Relaxed crystal structures

Al2TeS5 (P1), relaxed in r2SCAN+rVV10:
{"group": "P1", "cell": {"a": 6.276, "b": 6.436, "c": 6.682, "alpha": 115.87, "beta": 88.66, "gamma": 120.12}, "sites": [["Al", "1a", 0, 0, 0], ["Al", "1a", 0.3399, 0.6609, 0.9713], ["Te", "1a", 0.0562, 0.587, 0.3859], ["S", "1a", 0.173, 0.2877, 0.3867], ["S", "1a", 0.2835, 0.9041, 0.8314], ["S", "1a", 0.4225, 0.9393, 0.3566], ["S", "1a", 0.6474, 0.5963, 0.8825], ["S", "1a", 0.9564, 0.2869, 0.9177]]}

Ga2TeS5 (P1), relaxed in r2SCAN+rVV10:
{"group": "P1", "cell": {"a": 6.266, "b": 6.428, "c": 6.699, "alpha": 115.84, "beta": 87.93, "gamma": 120.27}, "sites": [["Ga", "1a", 0, 0, 0], ["Ga", "1a", 0.342, 0.6609, 0.9719], ["Te", "1a", 0.0542, 0.5891, 0.3921], ["S", "1a", 0.1733, 0.2879, 0.3868], ["S", "1a", 0.2901, 0.9079, 0.8275], ["S", "1a", 0.4209, 0.9418, 0.3577], ["S", "1a", 0.6477, 0.5873, 0.8764], ["S", "1a", 0.9512, 0.2902, 0.922]]}

Ga2SeS5 (P1), relaxed in r2SCAN+rVV10:
{"group": "P1", "cell": {"a": 6.311, "b": 6.397, "c": 6.593, "alpha": 117.49, "beta": 88.42, "gamma": 121.19}, "sites": [["Ga", "1a", 0, 0, 0], ["Ga", "1a", 0.3333, 0.6123, 0.9651], ["Se", "1a", 0.1312, 0.6334, 0.443], ["S", "1a", 0.259, 0.3496, 0.3882], ["S", "1a", 0.3088, 0.9016, 0.8453], ["S", "1a", 0.4075, 0.9569, 0.3606], ["S", "1a", 0.6696, 0.5861, 0.9378], ["S", "1a", 0.9435, 0.2074, 0.8357]]}

In2SeS5 (P1), relaxed in r2SCAN+rVV10:
{"group": "P1", "cell": {"a": 6.78, "b": 6.711, "c": 6.771, "alpha": 111.5, "beta": 101.16, "gamma": 120.95}, "sites": [["In", "1a", 0, 0, 0], ["In", "1a", 0.2828, 0.6533, 0.8696], ["Se", "1a", 0.0275, 0.5749, 0.2588], ["S", "1a", 0.254, 0.4662, 0.4092], ["S", "1a", 0.2154, 0.9317, 0.7637], ["S", "1a", 0.3249, 0.9606, 0.2987], ["S", "1a", 0.6319, 0.6444, 0.9996], ["S", "1a", 0.8826, 0.2598, 0.8522]]}

K2TeS3 (P-3), relaxed in r2SCAN+rVV10:
{"group": "P-3", "cell": {"a": 7.443, "c": 7.622}, "sites": [["K", "1a", 0, 0, 0], ["K", "1b", 0, 0, 0.5], ["K", "2d", "1/3", "2/3", 0.58], ["Te", "2d", "1/3", "2/3", 0.1045], ["S", "6g", 0.0653, 0.371, 0.2437]]}
